Relaxed structures from a DFT study of Hf in place of Al at the 180° domain wall on (10-10) in wurtzite AlN

They can include metastable forms and reference structures, such as a clean host or a free molecule. Learned potentials proposed many of the starting structures, and made any amorphous part.

The defect with the wall at one place (Al107HfN108, charge +1), relaxed in r2SCAN+rVV10:
216
Lattice="9.6921 0 0 0 9.6836 0 0.0002 1.6141 25.2301" pbc="T T T"
N 2.693 2.331 0.969
Al 4.628 2.331 0.986
N 7.538 2.331 0.972
Al 9.473 2.331 0.989
N 2.693 5.559 0.972
Al 4.628 5.559 0.988
N 7.537 5.559 0.977
Al 9.472 5.559 0.995
N 2.693 8.787 0.969
Al 4.628 8.787 0.986
N 7.538 8.787 0.972
Al 9.473 8.787 0.989
N 0.285 0.718 1.891
Al 2.186 0.718 1.883
N 5.131 0.718 1.889
Al 7.032 0.718 1.884
N 0.285 3.944 1.892
Al 2.186 3.945 1.884
N 5.13 3.944 1.89
Al 7.031 3.944 1.886
N 0.285 7.174 1.892
Al 2.186 7.174 1.884
N 5.13 7.174 1.89
Al 7.031 7.174 1.886
N 2.704 0.718 3.747
N 7.55 0.718 3.748
N 2.704 3.945 3.748
N 7.55 3.945 3.749
N 2.704 7.173 3.748
N 7.55 7.174 3.749
Al 4.609 0.718 3.758
Al 9.455 0.718 3.758
Al 4.609 3.945 3.758
Al 9.455 3.944 3.759
Al 4.608 7.173 3.758
Al 9.455 7.174 3.759
N 0.282 2.331 4.68
Al 2.186 2.331 4.672
N 5.127 2.331 4.679
Al 7.032 2.331 4.673
N 0.281 5.559 4.678
Al 2.186 5.559 4.671
N 5.127 5.559 4.679
Al 7.032 5.559 4.672
N 0.281 8.788 4.679
Al 2.186 8.787 4.672
N 5.127 8.787 4.679
Al 7.032 8.788 4.672
N 2.708 2.331 6.537
Al 4.609 2.331 6.547
N 7.554 2.331 6.537
Al 9.455 2.331 6.546
N 2.708 5.559 6.536
Al 4.609 5.559 6.546
N 7.554 5.559 6.537
Al 9.455 5.559 6.545
N 2.708 8.788 6.536
Al 4.609 8.788 6.546
N 7.554 8.787 6.537
Al 9.455 8.787 6.545
Al 2.205 0.717 7.443
Al 7.051 0.717 7.444
Al 2.205 3.945 7.443
Al 7.051 3.946 7.443
Al 2.206 7.173 7.441
Al 7.05 7.173 7.442
N 0.27 0.717 7.454
N 5.115 0.717 7.456
N 0.27 3.946 7.454
N 5.115 3.945 7.456
N 0.271 7.173 7.451
N 5.115 7.173 7.454
Al 0.368 0.717 9.38
N 2.303 0.717 9.382
Al 5.214 0.717 9.384
N 7.148 0.717 9.382
Al 0.368 3.946 9.38
N 2.303 3.946 9.382
Al 5.214 3.946 9.384
N 7.149 3.946 9.382
Al 0.369 7.173 9.375
N 2.304 7.173 9.38
Al 5.213 7.173 9.382
N 7.147 7.173 9.379
Al 2.811 2.332 10.28
N 4.712 2.331 10.302
Al 7.656 2.331 10.279
N 9.557 2.331 10.295
Al 2.811 5.56 10.28
N 4.711 5.56 10.3
Al 7.655 5.562 10.278
N 9.557 5.563 10.293
Al 2.811 8.786 10.28
N 4.711 8.786 10.3
Al 7.655 8.785 10.278
N 9.557 8.784 10.293
Al 0.388 2.331 12.143
Al 0.391 5.568 12.141
Al 0.391 8.778 12.141
N 2.291 2.331 12.16
Al 5.236 2.331 12.155
N 7.14 2.332 12.16
N 2.294 5.562 12.159
Al 5.233 5.563 12.154
N 7.136 5.564 12.155
N 2.294 8.784 12.159
Al 5.233 8.784 12.154
N 7.136 8.783 12.155
Al 2.813 3.947 13.07
N 4.715 3.946 13.091
Al 7.652 3.953 13.065
N 9.56 3.958 13.064
Al 2.81 7.173 13.083
N 4.716 7.173 13.096
Al 7.654 7.173 13.079
N 9.562 7.173 13.092
Al 2.813 10.399 13.07
N 4.715 10.4 13.091
Al 7.652 10.393 13.065
N 9.56 10.389 13.064
Al 0.394 3.976 14.891
Al 5.23 3.962 14.941
N 7.132 3.961 14.942
Al 0.386 7.173 14.945
Al 5.235 7.173 14.948
Al 0.394 10.37 14.891
Al 5.23 10.385 14.941
N 7.132 10.386 14.942
N 2.298 3.943 14.955
N 2.289 7.173 14.961
N 7.143 7.173 14.958
N 2.298 10.403 14.955
N 9.524 2.331 15.74
Al 7.604 2.331 15.809
Al 2.844 2.332 15.856
N 4.75 2.332 15.898
Al 2.812 5.563 15.885
N 4.714 5.562 15.892
Al 7.654 5.564 15.885
N 9.566 5.553 15.897
Al 2.811 8.783 15.885
N 4.714 8.784 15.892
Al 7.654 8.783 15.885
N 9.566 8.793 15.896
Al 5.229 5.573 17.749
Al 5.229 8.774 17.749
Hf 0.245 2.332 17.756
N 2.314 2.332 17.758
Al 5.273 2.332 17.757
N 7.247 2.332 17.757
Al 0.396 5.609 17.76
N 2.3 5.558 17.762
N 7.13 5.574 17.753
Al 0.396 8.738 17.76
N 2.3 8.788 17.762
N 7.13 8.773 17.753
N 4.75 3.94 18.691
Al 2.845 3.969 18.712
Al 7.603 4.008 18.735
Al 2.817 7.173 18.707
N 4.716 7.173 18.696
Al 7.652 7.173 18.701
N 9.56 7.173 18.702
Al 7.603 10.339 18.735
Al 2.845 10.378 18.711
N 4.75 10.407 18.691
N 9.524 4.069 18.771
N 9.524 10.278 18.771
N 2.298 3.95 20.558
Al 5.23 3.947 20.587
Al 0.393 3.978 20.626
N 7.132 3.951 20.58
Al 0.385 7.173 20.581
N 2.291 7.173 20.561
Al 5.235 7.173 20.569
N 7.143 7.173 20.56
Al 0.393 10.368 20.626
N 2.298 10.397 20.558
Al 5.23 10.4 20.587
N 7.131 10.396 20.58
Al 2.813 2.332 21.501
N 4.714 2.332 21.495
Al 7.657 2.331 21.505
N 9.565 2.331 21.489
Al 2.817 5.568 21.505
N 4.717 5.562 21.495
Al 7.656 5.568 21.514
N 9.56 5.574 21.522
Al 2.817 8.779 21.505
N 4.717 8.784 21.495
Al 7.655 8.779 21.514
N 9.56 8.773 21.522
Al 0.387 2.332 23.383
N 2.288 2.331 23.352
Al 5.235 2.332 23.377
N 7.137 2.331 23.355
Al 0.39 5.566 23.392
N 2.291 5.56 23.357
Al 5.233 5.561 23.378
N 7.133 5.562 23.362
Al 0.39 8.781 23.393
N 2.291 8.786 23.357
Al 5.232 8.786 23.378
N 7.133 8.785 23.362
Al 2.793 3.945 24.275
N 4.727 3.945 24.273
Al 7.637 3.946 24.278
N 9.572 3.946 24.276
Al 2.794 7.173 24.279
N 4.726 7.173 24.276
Al 7.636 7.173 24.285
N 9.572 7.173 24.289
Al 2.793 10.401 24.275
N 4.727 10.402 24.273
Al 7.637 10.4 24.278
N 9.572 10.401 24.276

The defect with the wall at one place (Al107HfN108, charge +1), relaxed in r2SCAN+rVV10:
216
Lattice="9.6921 0 0 0 9.6836 0 0.0002 1.6141 25.2301" pbc="T T T"
N 2.707 2.331 0.96
Al 4.641 2.331 0.963
N 7.551 2.331 0.961
Al 9.486 2.331 0.956
N 2.706 5.558 0.963
Al 4.64 5.558 0.965
N 7.551 5.558 0.963
Al 9.486 5.558 0.961
N 2.706 8.787 0.963
Al 4.64 8.787 0.965
N 7.551 8.787 0.963
Al 9.486 8.788 0.961
N 0.298 0.72 1.874
Al 2.2 0.719 1.859
N 5.143 0.718 1.881
Al 7.043 0.718 1.861
N 0.298 3.941 1.874
Al 2.199 3.942 1.859
N 5.143 3.944 1.881
Al 7.043 3.943 1.861
N 0.298 7.173 1.876
Al 2.199 7.173 1.86
N 5.143 7.173 1.883
Al 7.044 7.173 1.861
N 2.719 0.721 3.736
Al 4.621 0.72 3.735
N 7.561 0.719 3.74
Al 9.464 0.726 3.722
N 2.719 3.94 3.736
Al 4.621 3.941 3.735
N 7.561 3.942 3.74
Al 9.464 3.936 3.722
N 2.714 7.173 3.741
Al 4.619 7.173 3.736
N 7.563 7.173 3.741
Al 9.467 7.173 3.724
N 0.294 5.546 4.645
Al 2.202 5.551 4.646
N 0.294 8.799 4.645
Al 2.202 8.794 4.646
N 0.293 2.331 4.673
Al 2.201 2.331 4.66
N 5.139 2.331 4.677
Al 7.044 2.331 4.664
N 5.139 5.558 4.672
Al 7.042 5.557 4.652
N 5.139 8.787 4.672
Al 7.042 8.788 4.652
N 2.711 2.331 6.539
Al 4.62 2.331 6.529
N 7.565 2.331 6.542
Al 9.469 2.331 6.526
N 2.723 5.543 6.523
Al 4.624 5.542 6.522
Al 9.46 5.528 6.472
N 7.556 5.561 6.536
N 2.723 8.802 6.523
Al 4.624 8.803 6.522
N 7.557 8.784 6.536
Al 9.46 8.817 6.472
N 0.33 7.173 7.321
Al 2.25 7.173 7.39
Al 7.011 7.173 7.438
N 0.288 0.71 7.478
Al 2.2 0.721 7.466
N 5.14 0.72 7.473
Al 7.043 0.721 7.467
Al 2.201 3.94 7.466
N 5.14 3.941 7.472
Al 7.043 3.941 7.466
N 0.288 3.951 7.478
N 5.104 7.173 7.479
N 2.724 0.731 9.334
Al 4.625 0.73 9.33
N 7.554 0.715 9.344
Al 9.459 0.766 9.342
N 2.725 3.93 9.334
Al 4.626 3.931 9.33
N 7.554 3.946 9.344
Al 9.459 3.895 9.342
N 2.608 7.173 9.339
Al 4.581 7.173 9.339
N 7.54 7.173 9.339
Hf 9.61 7.173 9.337
N 0.294 2.331 10.283
Al 2.203 2.331 10.282
N 5.138 2.33 10.278
Al 7.037 2.331 10.288
Al 2.251 5.496 10.316
Al 7.009 5.536 10.293
N 5.104 5.564 10.273
Al 2.251 8.85 10.316
N 5.104 8.781 10.273
Al 7.009 8.811 10.293
N 0.331 5.435 10.353
N 0.331 8.911 10.353
N 2.712 2.331 12.142
N 7.563 2.331 12.142
N 7.556 5.555 12.139
N 7.556 8.791 12.139
Al 4.62 2.331 12.15
Al 9.47 2.331 12.162
Al 9.461 5.526 12.207
N 2.723 5.553 12.161
Al 4.625 5.557 12.168
N 2.723 8.792 12.161
Al 4.625 8.788 12.168
Al 9.461 8.819 12.207
N 0.294 3.931 13.103
Al 2.199 3.936 13.095
N 5.138 3.942 13.076
Al 7.038 3.937 13.086
N 0.289 7.173 13.07
Al 2.198 7.173 13.086
N 5.141 7.173 13.077
Al 7.041 7.173 13.082
N 0.294 10.414 13.103
Al 2.199 10.409 13.095
N 5.138 10.403 13.076
Al 7.038 10.409 13.086
N 2.722 3.942 14.943
N 7.564 3.944 14.938
N 2.718 7.173 14.936
N 7.567 7.173 14.933
N 2.722 10.403 14.943
N 7.564 10.401 14.938
Al 4.622 3.943 14.96
Al 9.465 3.938 14.974
Al 4.62 7.173 14.959
Al 9.467 7.173 14.964
Al 4.622 10.402 14.96
Al 9.465 10.407 14.974
N 0.282 2.331 15.87
Al 2.218 2.331 15.866
N 5.128 2.331 15.857
Al 7.06 2.331 15.86
N 0.282 5.559 15.858
Al 2.218 5.558 15.859
N 5.128 5.559 15.854
Al 7.062 5.559 15.856
N 0.282 8.787 15.858
Al 2.218 8.787 15.859
N 5.128 8.786 15.854
Al 7.062 8.787 15.856
Al 0.382 2.331 17.806
N 2.317 2.331 17.788
Al 5.226 2.331 17.799
N 7.161 2.331 17.784
Al 0.381 5.559 17.8
N 2.316 5.559 17.783
Al 5.227 5.559 17.797
N 7.162 5.559 17.781
Al 0.381 8.786 17.8
N 2.316 8.787 17.783
Al 5.227 8.786 17.797
N 7.162 8.786 17.781
Al 2.824 3.946 18.697
N 4.724 3.946 18.701
Al 7.668 3.945 18.695
N 9.57 3.946 18.704
Al 2.823 7.173 18.695
N 4.724 7.173 18.701
Al 7.668 7.173 18.694
N 9.57 7.173 18.702
Al 2.824 10.4 18.697
N 4.724 10.399 18.701
Al 7.668 10.4 18.695
N 9.569 10.399 18.704
Al 0.4 3.946 20.57
N 2.304 3.945 20.56
Al 5.246 3.945 20.569
N 7.15 3.945 20.559
Al 0.4 7.173 20.569
N 2.304 7.173 20.559
Al 5.246 7.173 20.569
N 7.15 7.173 20.558
Al 0.4 10.4 20.57
N 2.304 10.4 20.56
Al 5.246 10.4 20.569
N 7.15 10.4 20.559
Al 2.823 2.331 21.483
N 4.727 2.331 21.49
Al 7.669 2.331 21.483
N 9.573 2.331 21.49
Al 2.823 5.559 21.483
N 4.727 5.559 21.49
Al 7.669 5.559 21.483
N 9.573 5.559 21.49
Al 2.823 8.786 21.484
N 4.727 8.786 21.491
Al 7.669 8.786 21.483
N 9.573 8.786 21.491
N 2.301 2.331 23.348
N 7.146 2.33 23.347
N 2.301 5.559 23.348
N 7.146 5.559 23.347
N 2.301 8.787 23.349
N 7.146 8.787 23.348
Al 0.4 2.331 23.356
Al 5.246 2.331 23.357
Al 0.4 5.559 23.356
Al 5.246 5.559 23.357
Al 0.4 8.787 23.357
Al 5.246 8.787 23.358
Al 2.805 3.945 24.253
N 4.74 3.945 24.265
Al 7.648 3.945 24.252
N 9.583 3.945 24.262
Al 2.804 7.173 24.255
N 4.739 7.173 24.267
Al 7.649 7.173 24.254
N 9.584 7.172 24.265
Al 2.804 10.401 24.254
N 4.739 10.4 24.267
Al 7.649 10.401 24.254
N 9.584 10.401 24.265

The defect with the wall at one place (Al107HfN108, charge +1), relaxed in r2SCAN+rVV10:
216
Lattice="9.6921 0 0 0 9.6836 0 0.0002 1.6141 25.2301" pbc="T T T"
N 2.694 2.331 0.962
Al 4.629 2.331 0.968
N 7.54 2.331 0.963
Al 9.475 2.331 0.967
N 2.694 5.56 0.962
Al 4.629 5.56 0.968
N 7.54 5.56 0.963
Al 9.475 5.56 0.967
N 2.694 8.787 0.963
Al 4.629 8.787 0.969
N 7.54 8.787 0.964
Al 9.475 8.787 0.969
N 0.286 0.718 1.88
Al 2.187 0.718 1.865
N 5.132 0.718 1.881
Al 7.032 0.718 1.865
N 0.286 3.946 1.877
Al 2.187 3.946 1.863
N 5.132 3.946 1.88
Al 7.032 3.946 1.864
N 0.286 7.173 1.88
Al 2.187 7.173 1.865
N 5.132 7.173 1.881
Al 7.032 7.173 1.866
N 2.706 0.718 3.739
Al 4.61 0.718 3.74
N 7.552 0.718 3.739
Al 9.456 0.719 3.737
N 2.706 3.946 3.736
Al 4.61 3.946 3.738
N 7.551 3.946 3.736
Al 9.455 3.946 3.733
N 2.705 7.173 3.739
Al 4.61 7.173 3.74
N 7.552 7.173 3.74
Al 9.456 7.172 3.737
Al 2.186 8.787 4.65
N 0.283 2.335 4.664
Al 2.188 2.334 4.652
N 5.128 2.333 4.67
Al 7.032 2.333 4.652
N 0.283 5.556 4.664
Al 2.187 5.557 4.652
N 5.128 5.558 4.67
Al 7.032 5.558 4.652
N 0.282 8.787 4.666
N 5.13 8.787 4.67
Al 7.034 8.787 4.654
N 2.711 2.337 6.526
Al 4.61 2.337 6.528
N 7.554 2.334 6.527
Al 9.456 2.338 6.518
N 2.711 5.554 6.526
Al 4.61 5.554 6.529
N 7.554 5.558 6.527
Al 9.456 5.553 6.518
N 2.711 8.787 6.523
Al 4.611 8.787 6.526
N 7.555 8.787 6.534
Al 9.458 8.787 6.522
N 0.282 0.728 7.421
Al 2.219 0.72 7.416
N 5.108 0.719 7.448
Al 7.043 0.724 7.422
Al 2.205 3.946 7.433
Al 7.053 3.946 7.434
N 0.282 7.163 7.421
Al 2.219 7.171 7.416
N 5.109 7.172 7.448
Al 7.043 7.168 7.422
N 0.269 3.946 7.45
N 5.118 3.946 7.454
Al 0.371 0.75 9.319
Al 0.37 7.142 9.319
N 2.305 0.716 9.375
Al 5.209 0.734 9.37
N 7.137 0.734 9.368
Al 0.363 3.946 9.374
N 2.295 3.946 9.384
Al 5.215 3.946 9.378
N 7.152 3.946 9.382
N 2.305 7.175 9.375
Al 5.209 7.158 9.37
N 7.138 7.157 9.368
N 9.517 8.788 10.146
Al 7.605 8.788 10.21
Al 2.809 2.336 10.286
N 4.708 2.335 10.303
Al 7.65 2.336 10.289
N 9.558 2.325 10.309
Al 2.808 5.556 10.286
N 4.707 5.556 10.303
Al 7.651 5.555 10.289
N 9.559 5.566 10.309
Al 2.84 8.787 10.255
N 4.742 8.787 10.308
N 2.298 2.33 12.171
Al 5.228 2.345 12.162
N 7.127 2.346 12.163
Al 0.396 2.381 12.174
Al 0.396 5.51 12.174
Al 5.228 5.547 12.162
N 7.127 5.545 12.163
N 2.297 5.561 12.171
Hf 0.242 8.787 12.166
N 2.308 8.788 12.166
Al 5.273 8.787 12.169
N 7.244 8.787 12.167
Al 2.814 3.946 13.115
N 4.713 3.946 13.106
Al 7.648 3.946 13.11
N 9.557 3.946 13.112
Al 7.6 7.111 13.144
Al 2.841 7.15 13.12
N 4.746 7.179 13.1
Al 2.841 10.424 13.12
N 4.747 10.396 13.1
Al 7.6 10.464 13.144
N 9.522 7.05 13.182
N 9.522 10.524 13.181
Al 0.384 3.946 14.99
N 2.289 3.946 14.97
Al 5.234 3.946 14.978
N 7.141 3.946 14.97
Al 0.392 7.141 15.035
N 2.297 7.17 14.968
Al 5.228 7.172 14.995
N 7.13 7.168 14.99
Al 0.392 10.434 15.035
N 2.296 10.406 14.967
Al 5.229 10.403 14.995
N 7.13 10.407 14.99
Al 2.813 2.34 15.919
N 4.715 2.335 15.904
Al 7.651 2.34 15.928
N 9.558 2.346 15.931
N 9.558 5.546 15.932
Al 2.812 5.551 15.919
N 4.715 5.557 15.904
Al 7.651 5.551 15.928
Al 2.81 8.788 15.915
N 4.712 8.788 15.905
Al 7.652 8.787 15.919
N 9.563 8.788 15.899
Al 0.387 2.338 17.795
N 2.293 2.333 17.77
Al 5.23 2.333 17.781
N 7.135 2.334 17.774
Al 0.387 5.553 17.795
N 2.293 5.558 17.77
Al 5.23 5.558 17.781
N 7.135 5.557 17.774
Al 0.385 8.788 17.786
N 2.29 8.787 17.765
Al 5.232 8.788 17.78
N 7.139 8.788 17.768
Al 2.811 3.946 18.71
N 4.714 3.946 18.701
Al 7.653 3.946 18.715
N 9.559 3.946 18.713
Al 2.809 7.174 18.706
N 4.714 7.174 18.697
Al 7.654 7.173 18.709
N 9.56 7.173 18.701
Al 2.809 10.402 18.706
N 4.714 10.401 18.697
Al 7.654 10.402 18.709
N 9.56 10.402 18.7
Al 0.386 3.946 20.578
N 2.292 3.946 20.563
Al 5.23 3.946 20.572
N 7.136 3.946 20.565
Al 0.385 7.174 20.572
N 2.291 7.174 20.56
Al 5.231 7.174 20.57
N 7.137 7.174 20.561
Al 0.385 10.401 20.572
N 2.291 10.401 20.56
Al 5.231 10.401 20.57
N 7.137 10.401 20.561
Al 2.811 2.331 21.491
N 4.714 2.331 21.491
Al 7.657 2.331 21.493
N 9.56 2.331 21.493
Al 2.811 5.56 21.491
N 4.714 5.56 21.491
Al 7.657 5.56 21.492
N 9.56 5.561 21.493
Al 2.811 8.788 21.49
N 4.715 8.788 21.49
Al 7.657 8.788 21.491
N 9.56 8.788 21.492
N 2.288 2.331 23.349
N 2.288 5.56 23.349
N 2.288 8.788 23.349
N 7.134 8.788 23.349
Al 0.387 2.331 23.364
Al 5.233 2.331 23.362
N 7.134 2.331 23.35
Al 0.387 5.56 23.364
Al 5.233 5.56 23.362
N 7.134 5.56 23.35
Al 0.387 8.788 23.363
Al 5.233 8.788 23.362
Al 2.792 3.946 24.259
N 4.726 3.946 24.266
Al 7.637 3.946 24.26
N 9.572 3.946 24.266
Al 2.792 7.174 24.26
N 4.726 7.174 24.267
Al 7.637 7.174 24.26
N 9.572 7.174 24.267
Al 2.792 10.401 24.26
N 4.726 10.401 24.267
Al 7.637 10.401 24.261
N 9.572 10.401 24.267

The defect with the wall at one place (Al107HfN108, charge +1), relaxed in r2SCAN+rVV10:
216
Lattice="9.6921 0 0 0 9.6836 0 0.0002 1.6141 25.2301" pbc="T T T"
N 2.695 2.331 0.963
Al 4.629 2.331 0.969
N 7.54 2.331 0.963
Al 9.475 2.331 0.967
N 2.695 5.56 0.963
Al 4.629 5.56 0.969
N 7.54 5.56 0.963
Al 9.475 5.56 0.967
N 2.695 8.787 0.964
Al 4.629 8.787 0.97
N 7.54 8.787 0.964
Al 9.475 8.787 0.969
N 0.287 0.718 1.88
Al 2.188 0.718 1.867
N 5.133 0.718 1.883
Al 7.034 0.718 1.867
N 0.287 3.945 1.877
Al 2.189 3.945 1.865
N 5.133 3.945 1.881
Al 7.033 3.945 1.865
N 0.287 7.173 1.88
Al 2.188 7.173 1.867
N 5.133 7.173 1.883
Al 7.034 7.173 1.867
N 2.707 0.718 3.741
Al 4.611 0.718 3.74
N 7.553 0.718 3.74
Al 9.457 0.719 3.736
N 2.709 3.945 3.738
Al 4.611 3.945 3.739
N 7.553 3.945 3.737
Al 9.457 3.945 3.731
N 2.707 7.173 3.741
Al 4.611 7.173 3.74
N 7.553 7.173 3.741
Al 9.457 7.172 3.736
N 0.286 2.335 4.663
Al 2.193 2.333 4.658
N 5.13 2.332 4.672
Al 7.035 2.333 4.657
N 0.286 5.555 4.663
Al 2.192 5.557 4.658
N 5.13 5.559 4.672
Al 7.035 5.558 4.657
N 0.285 8.787 4.665
Al 2.191 8.787 4.657
N 5.131 8.787 4.673
Al 7.037 8.787 4.658
N 2.711 2.335 6.532
Al 4.616 2.335 6.527
N 7.553 2.334 6.53
Al 9.46 2.341 6.51
N 2.711 5.555 6.532
Al 4.616 5.556 6.527
N 7.553 5.556 6.53
Al 9.46 5.55 6.51
N 2.708 8.787 6.532
Al 4.614 8.787 6.526
N 7.556 8.787 6.533
Al 9.463 8.787 6.513
N 0.291 0.731 7.434
Al 2.196 0.722 7.439
Al 7.03 0.722 7.438
N 0.291 7.16 7.434
Al 2.196 7.169 7.439
Al 7.03 7.169 7.438
N 5.13 0.717 7.468
N 0.284 3.946 7.466
Al 2.189 3.946 7.451
N 5.132 3.946 7.47
Al 7.035 3.946 7.452
N 5.13 7.174 7.468
N 2.72 0.718 9.324
Al 4.624 0.724 9.329
N 7.559 0.728 9.316
Al 9.455 0.757 9.261
N 2.708 3.946 9.329
Al 4.609 3.946 9.325
N 7.56 3.945 9.331
Al 9.461 3.946 9.328
Al 9.455 7.134 9.261
N 2.72 7.173 9.324
Al 4.624 7.167 9.329
N 7.559 7.163 9.316
N 0.276 8.787 10.097
Al 2.219 2.331 10.238
N 5.113 2.334 10.249
Al 7.046 2.338 10.237
Al 2.219 5.56 10.238
N 5.113 5.557 10.249
Al 7.046 5.553 10.237
Al 2.229 8.787 10.191
Al 7.064 8.787 10.191
N 0.279 2.326 10.254
N 0.279 5.565 10.254
N 5.146 8.787 10.266
N 2.312 2.331 12.184
Al 5.2 2.343 12.179
N 7.129 2.348 12.18
Al 0.382 2.383 12.191
Al 0.382 5.509 12.191
Al 5.2 5.548 12.179
N 7.129 5.543 12.18
N 2.312 5.56 12.184
Hf 0.152 8.787 12.158
N 2.269 8.787 12.17
Al 5.261 8.787 12.185
N 7.294 8.787 12.176
Al 2.814 3.946 13.111
N 4.707 3.946 13.11
Al 7.647 3.946 13.105
N 9.552 3.946 13.114
Al 2.824 7.165 13.105
N 4.736 7.188 13.098
Al 2.824 10.41 13.105
N 4.736 10.387 13.098
N 9.517 0.853 13.185
N 9.517 7.039 13.185
Al 7.601 7.096 13.151
Al 7.601 10.479 13.151
Al 0.381 3.946 14.994
N 2.285 3.946 14.969
Al 5.233 3.946 14.982
N 7.139 3.946 14.971
Al 0.393 7.141 15.035
N 2.294 7.17 14.964
Al 5.22 7.173 14.998
N 7.122 7.168 14.991
Al 0.393 10.434 15.035
N 2.294 10.404 14.964
Al 5.22 10.402 14.997
N 7.122 10.407 14.991
Al 2.808 2.34 15.915
N 4.71 2.335 15.903
Al 7.648 2.341 15.929
N 9.555 2.345 15.932
N 9.555 5.546 15.932
Al 2.808 5.552 15.915
N 4.71 5.556 15.903
Al 7.648 5.551 15.929
Al 2.804 8.787 15.913
N 4.707 8.787 15.906
Al 7.647 8.788 15.918
N 9.559 8.787 15.896
Al 0.385 2.338 17.795
N 2.29 2.333 17.768
Al 5.226 2.333 17.781
N 7.131 2.334 17.775
Al 0.385 5.553 17.795
N 2.29 5.559 17.768
Al 5.226 5.558 17.781
N 7.131 5.557 17.775
Al 0.381 8.787 17.785
N 2.286 8.787 17.763
Al 5.229 8.787 17.781
N 7.136 8.787 17.767
Al 2.808 3.946 18.709
N 4.711 3.946 18.7
Al 7.65 3.946 18.715
N 9.556 3.946 18.712
Al 2.806 7.174 18.705
N 4.711 7.174 18.697
Al 7.651 7.173 18.708
N 9.557 7.173 18.7
Al 2.806 10.401 18.705
N 4.711 10.401 18.697
Al 7.651 10.402 18.708
N 9.557 10.401 18.7
Al 0.384 3.946 20.577
N 2.29 3.946 20.562
Al 5.228 3.946 20.572
N 7.134 3.946 20.565
Al 0.383 7.174 20.572
N 2.289 7.174 20.559
Al 5.229 7.174 20.569
N 7.135 7.174 20.561
Al 0.383 10.401 20.572
N 2.289 10.401 20.559
Al 5.229 10.401 20.569
N 7.135 10.401 20.561
Al 2.81 2.331 21.491
N 4.713 2.331 21.491
Al 7.655 2.331 21.492
N 9.559 2.33 21.493
Al 2.809 5.56 21.491
N 4.713 5.56 21.491
Al 7.655 5.56 21.492
N 9.559 5.561 21.493
Al 2.81 8.788 21.49
N 4.713 8.787 21.49
Al 7.655 8.788 21.491
N 9.559 8.787 21.491
N 2.288 2.331 23.349
N 2.288 5.56 23.349
N 2.288 8.787 23.349
N 7.133 8.788 23.349
Al 0.386 2.331 23.363
Al 5.232 2.331 23.362
N 7.133 2.331 23.35
Al 0.386 5.56 23.363
Al 5.232 5.56 23.362
N 7.133 5.56 23.35
Al 0.386 8.788 23.362
Al 5.232 8.787 23.362
Al 2.791 3.945 24.26
N 4.726 3.946 24.267
Al 7.636 3.946 24.26
N 9.572 3.945 24.266
Al 2.791 7.174 24.26
N 4.726 7.174 24.267
Al 7.637 7.174 24.26
N 9.572 7.174 24.267
Al 2.791 10.401 24.261
N 4.726 10.401 24.267
Al 7.637 10.401 24.261
N 9.572 10.401 24.267
